Relaxed structures: Cmcm YGe3(010) on Im-3m Ta(110)

3 cells of YGe3(010) on 6 of Ta(110), with [101] along [1-1-1]; the film is strained by +2.7% and −3.8% in the plane and +0.7% along its normal. The learned potential PET-MAD placed the film on the substrate, for up to three pairs of terminations. DFT then relaxed up to 6 Å on each side of the interface, with the rest of the substrate held and the rest of the film rigid, and the same atoms of each slab alone.

The interface (36 Ge, 30 Ta and 12 Y atoms), relaxed in r2SCAN+rVV10:
78
Lattice="5.7054 0 0 -2.8527 8.0687 0 0 0 44.8" pbc="T T F"
Ta -0.95 2.687 7.27
Ta 1.902 2.687 7.27
Ta -1.901 5.377 7.27
Ta 0.951 5.377 7.27
Ta -2.852 8.066 7.27
Ta 0.001 8.066 7.27
Ta 0.951 1.344 9.475
Ta 3.804 1.344 9.475
Ta 0 4.034 9.475
Ta 2.853 4.034 9.475
Ta -0.951 6.723 9.475
Ta 1.902 6.723 9.475
Ta 0 0 11.84
Ta 2.853 0 11.84
Ta -0.951 2.69 11.84
Ta 1.902 2.69 11.84
Ta -1.902 5.379 11.84
Ta 0.951 5.379 11.84
Ta 0.945 1.331 14.134
Ta 3.8 1.334 14.129
Ta 0.006 4.049 14.134
Ta 2.856 4.046 14.129
Ta -0.951 6.724 14.178
Ta 1.902 6.724 14.186
Ta -0.946 2.683 16.377
Ta 1.899 2.696 16.377
Ta 0.08 0.015 16.528
Ta 2.939 0.007 16.514
Ta 0.87 5.364 16.528
Ta 3.717 5.372 16.514
Ge 1.696 1.327 18.637
Ge -0.751 4.054 18.637
Ge -0.952 6.725 18.639
Ge 1.9 6.725 18.636
Ge 4.524 1.306 18.654
Ge 2.127 4.074 18.654
Y 3.326 2.69 20.999
Y 0.511 5.384 20.97
Y -2.417 8.065 20.97
Ge 3.309 0.002 21.998
Ge 0.473 2.69 21.994
Ge 3.343 5.378 21.998
Ge 4.751 1.346 23.554
Ge 1.899 4.036 23.554
Ge -0.954 6.725 23.554
Y 1.898 1.344 24.559
Y -0.954 4.034 24.559
Y 1.898 6.723 24.559
Ge 0.466 0.006 26.845
Ge 3.329 0.006 26.816
Ge 0.476 2.695 26.816
Ge 3.318 2.696 26.845
Ge 0.466 5.385 26.845
Ge 3.329 5.385 26.816
Ge 0.474 2.687 29.286
Ge 3.326 2.688 29.315
Ge 0.474 5.378 29.315
Ge 3.326 5.377 29.286
Ge -2.379 8.067 29.315
Ge 0.474 8.066 29.286
Y 4.751 1.344 31.571
Y 1.898 4.033 31.571
Y -0.954 6.723 31.571
Ge 1.9 1.345 32.574
Ge -0.953 4.034 32.574
Ge 1.9 6.724 32.574
Ge 0.476 0 34.15
Ge 3.329 2.69 34.15
Ge 0.476 5.38 34.15
Y 0.473 2.687 35.104
Y 3.326 5.377 35.104
Y 0.474 8.066 35.104
Ge 4.745 1.347 37.571
Ge 1.916 1.355 37.56
Ge -0.937 4.044 37.56
Ge 1.892 4.036 37.571
Ge -0.961 6.726 37.571
Ge 1.916 6.734 37.56

The strained slab of Cmcm YGe3(010) alone (36 Ge and 12 Y atoms), relaxed in r2SCAN+rVV10:
48
Lattice="5.7054 0 0 -2.8527 8.0687 0 0 0 33.6" pbc="T T F"
Ge 2.032 1.245 7.285
Ge -0.821 3.907 7.281
Ge 2.02 6.617 7.277
Ge 4.493 1.06 7.366
Ge 1.642 3.736 7.383
Ge -1.224 6.405 7.382
Y 0.495 0.019 9.695
Y 3.349 2.711 9.71
Y 0.496 5.397 9.701
Ge 3.337 0.01 10.718
Ge 0.485 2.7 10.718
Ge 3.337 5.393 10.72
Ge 4.753 1.347 12.286
Ge 1.9 4.037 12.286
Ge -0.953 6.726 12.286
Y 1.9 1.345 13.291
Y -0.953 4.035 13.291
Y 1.9 6.724 13.291
Ge 3.33 0.007 15.548
Ge 0.478 2.696 15.548
Ge 3.33 5.386 15.548
Ge 0.467 0.007 15.577
Ge 3.32 2.697 15.577
Ge 0.467 5.386 15.577
Ge 0.475 0 18.047
Ge 0.475 2.688 18.019
Ge 3.328 2.689 18.047
Ge 0.475 5.379 18.047
Ge 3.328 5.378 18.019
Ge 0.475 8.068 18.019
Y 4.752 1.345 20.303
Y 1.9 4.034 20.303
Y -0.953 6.724 20.303
Ge 1.901 1.346 21.307
Ge -0.951 4.035 21.307
Ge 1.901 6.725 21.307
Ge 0.477 0.001 22.882
Ge 3.33 2.691 22.882
Ge 0.477 5.381 22.882
Y 0.475 2.689 23.836
Y 3.328 5.378 23.836
Y 0.475 8.068 23.836
Ge 4.746 1.348 26.304
Ge 1.917 1.356 26.292
Ge -0.936 4.045 26.292
Ge 1.893 4.037 26.304
Ge -0.959 6.727 26.304
Ge 1.917 6.735 26.292

The interface (36 Ge, 30 Ta and 12 Y atoms), relaxed in r2SCAN+rVV10:
78
Lattice="5.7054 0 0 -2.8527 8.0687 0 0 0 43.2" pbc="T T F"
Ta -0.95 2.687 6.686
Ta 1.902 2.687 6.686
Ta -1.901 5.377 6.686
Ta 0.951 5.377 6.686
Ta -2.852 8.066 6.686
Ta 0.001 8.066 6.686
Ta 0.951 1.344 8.892
Ta 3.804 1.344 8.892
Ta 0 4.034 8.892
Ta 2.853 4.034 8.892
Ta -0.951 6.723 8.892
Ta 1.902 6.723 8.892
Ta 0 0 11.256
Ta 2.853 0 11.256
Ta -0.951 2.69 11.256
Ta 1.902 2.69 11.256
Ta -1.902 5.379 11.256
Ta 0.951 5.379 11.256
Ta 0.944 1.328 13.546
Ta 3.795 1.33 13.545
Ta 0.008 4.055 13.547
Ta 2.861 4.055 13.543
Ta -0.951 6.724 13.604
Ta 1.902 6.728 13.607
Ta -0.952 2.697 15.788
Ta 1.902 2.693 15.788
Ta 0.105 0.023 15.971
Ta 2.955 0.012 15.971
Ta 0.85 5.381 15.972
Ta 3.702 5.362 15.972
Ge 1.708 1.341 17.997
Ge 4.518 1.344 17.995
Ge -0.687 4.051 17.994
Ge 2.109 4.055 17.994
Ge -0.962 6.729 17.974
Ge 1.919 6.734 17.972
Ge -0.865 6.688 20.439
Ge 1.811 6.681 20.448
Ge 1.727 1.301 20.465
Ge 4.73 1.325 20.456
Ge -0.938 4.013 20.469
Ge 2.106 3.973 20.451
Y 3.337 0.05 22.706
Y 0.484 2.739 22.706
Y 3.337 5.429 22.706
Ge 0.486 0.051 23.709
Ge 3.338 2.74 23.709
Ge 0.486 5.43 23.709
Ge 1.911 1.397 25.284
Ge -0.942 4.086 25.284
Ge 1.911 6.776 25.284
Y 4.763 1.395 26.289
Y 1.91 4.084 26.289
Y -0.942 6.774 26.289
Ge 0.489 0.056 28.546
Ge 3.341 2.746 28.546
Ge 0.488 5.435 28.546
Ge 3.331 0.057 28.574
Ge 0.478 2.746 28.574
Ge 3.331 5.436 28.574
Ge 0.486 0.048 31.016
Ge 3.339 0.049 31.045
Ge 0.486 2.739 31.045
Ge 3.338 2.738 31.016
Ge 0.486 5.428 31.016
Ge 3.338 5.428 31.045
Y 1.912 1.394 33.28
Y -0.941 4.084 33.28
Y 1.912 6.773 33.28
Ge 4.766 1.397 34.277
Ge 1.913 4.086 34.277
Ge -0.939 6.776 34.277
Ge 3.338 0.048 35.959
Ge 0.486 2.738 35.959
Ge 3.338 5.427 35.959
Y 0.486 0.049 36.562
Y 3.338 2.739 36.562
Y 0.486 5.429 36.562

The strained slab of Cmcm YGe3(010) alone (36 Ge and 12 Y atoms), relaxed in r2SCAN+rVV10:
48
Lattice="5.7054 0 0 -2.8527 8.0687 0 0 0 32" pbc="T T F"
Ge 4.768 1.266 6.628
Ge 1.915 3.955 6.628
Ge -0.938 6.645 6.628
Ge 1.894 1.27 6.684
Ge -0.959 3.959 6.684
Ge 1.894 6.649 6.684
Ge 4.766 1.26 9.136
Ge 1.914 3.95 9.136
Ge -0.939 6.64 9.136
Ge 1.925 1.261 9.193
Ge -0.928 3.951 9.193
Ge 1.925 6.64 9.193
Y 0.49 2.598 11.461
Y 3.343 5.287 11.461
Y 0.49 7.977 11.461
Ge 3.345 2.599 12.464
Ge 0.492 5.289 12.464
Ge -2.361 7.978 12.464
Ge 1.917 1.256 14.039
Ge -0.936 3.945 14.039
Ge 1.917 6.635 14.039
Y 4.769 1.254 15.044
Y 1.917 3.943 15.044
Y -0.936 6.633 15.044
Ge 0.484 2.605 17.329
Ge 3.347 2.605 17.3
Ge 0.495 5.294 17.3
Ge 3.337 5.295 17.329
Ge -2.358 7.984 17.3
Ge 0.484 7.984 17.329
Ge 0.492 2.598 19.8
Ge 3.345 2.597 19.771
Ge 0.492 5.286 19.771
Ge 3.345 5.287 19.8
Ge -2.361 7.976 19.771
Ge 0.492 7.977 19.8
Y 1.918 1.253 22.035
Y -0.935 3.942 22.035
Y 1.918 6.632 22.035
Ge 4.772 1.256 23.032
Ge 1.92 3.945 23.032
Ge -0.933 6.635 23.032
Ge 0.492 2.596 24.714
Ge 3.345 5.286 24.714
Ge 0.492 7.976 24.714
Y 3.345 2.598 25.317
Y 0.492 5.287 25.317
Y -2.361 7.977 25.317
